Relaxed crystal structures

CdAlSbTe (Pmn21), relaxed in HSE06:
{"group": "Pmn2_1", "cell": {"a": 4.446, "b": 9, "c": 6.398}, "sites": [["Al", "2a", 0, 0.115, 0], ["Cd", "2a", 0, 0.6467, 0.0079], ["Sb", "2a", 0, 0.8874, 0.734], ["Te", "2a", 0, 0.3683, 0.7857]]}

CuHg2AlTe4 (Pmn21), relaxed in HSE06:
{"group": "Pmn2_1", "cell": {"a": 8.862, "b": 7.704, "c": 7.322}, "sites": [["Cu", "2a", 0, 0.1571, 0], ["Hg", "4b", 0.2479, 0.3292, 0.4944], ["Al", "2a", 0, 0.8319, 0.5003], ["Te", "2a", 0, 0.1451, 0.6429], ["Te", "2a", 0, 0.8481, 0.1409], ["Te", "4b", 0.2472, 0.3188, 0.1074]]}

CuHg2AlTe4 (I-4), relaxed in HSE06:
{"group": "I-4", "cell": {"a": 6.307, "c": 12.521}, "sites": [["Hg", "2a", 0, 0, 0], ["Al", "2b", 0, 0, 0.5], ["Hg", "2c", 0, 0.5, 0.25], ["Cu", "2d", 0, 0.5, 0.75], ["Te", "8g", 0.2801, 0.2485, 0.1267]]}

CdAl4Sb4S (Cm), relaxed in HSE06:
{"group": "Cm", "cell": {"a": 14.224, "b": 4.343, "c": 10.527, "beta": 119.06}, "sites": [["Cd", "2a", 0.012, 0, 0.018], ["Al", "2a", 0.2056, 0, 0.7967], ["Al", "2a", 0.4108, 0, 0.6002], ["Al", "2a", 0.6083, 0, 0.3893], ["Al", "2a", 0.7935, 0, 0.2019], ["S", "2a", 0.62, 0, 0.1756], ["Sb", "2a", 0.7979, 0, 0.9537], ["Sb", "2a", 0.0071, 0, 0.7505], ["Sb", "2a", 0.2065, 0, 0.5424], ["Sb", "2a", 0.4039, 0, 0.3423]]}

AgCd2AlSe4 (I-42m), relaxed in HSE06:
{"group": "I-42m", "cell": {"a": 6.09, "c": 11.596}, "sites": [["Ag", "2a", 0, 0, 0], ["Cd", "4d", 0, 0.5, 0.25], ["Al", "2b", 0, 0, 0.5], ["Se", "8i", 0.2303, 0.2303, 0.3833]]}

CuAl2AsSe2 (I-4m2), relaxed in HSE06:
{"group": "I-4m2", "cell": {"a": 3.963, "c": 17.009}, "sites": [["Cu", "2a", 0, 0, 0], ["Al", "4e", 0, 0, 0.3338], ["As", "2c", 0, 0.5, 0.25], ["Se", "4f", 0, 0.5, 0.5836]]}

AgCd2AlSe4 (Pmn21), relaxed in HSE06:
{"group": "Pmn2_1", "cell": {"a": 8.552, "b": 7.254, "c": 6.943}, "sites": [["Ag", "2a", 0, 0.1551, 0], ["Cd", "4b", 0.247, 0.3268, 0.4971], ["Al", "2a", 0, 0.823, 0.5011], ["Se", "2a", 0, 0.1357, 0.6151], ["Se", "2a", 0, 0.8182, 0.1558], ["Se", "4b", 0.266, 0.3236, 0.1141]]}
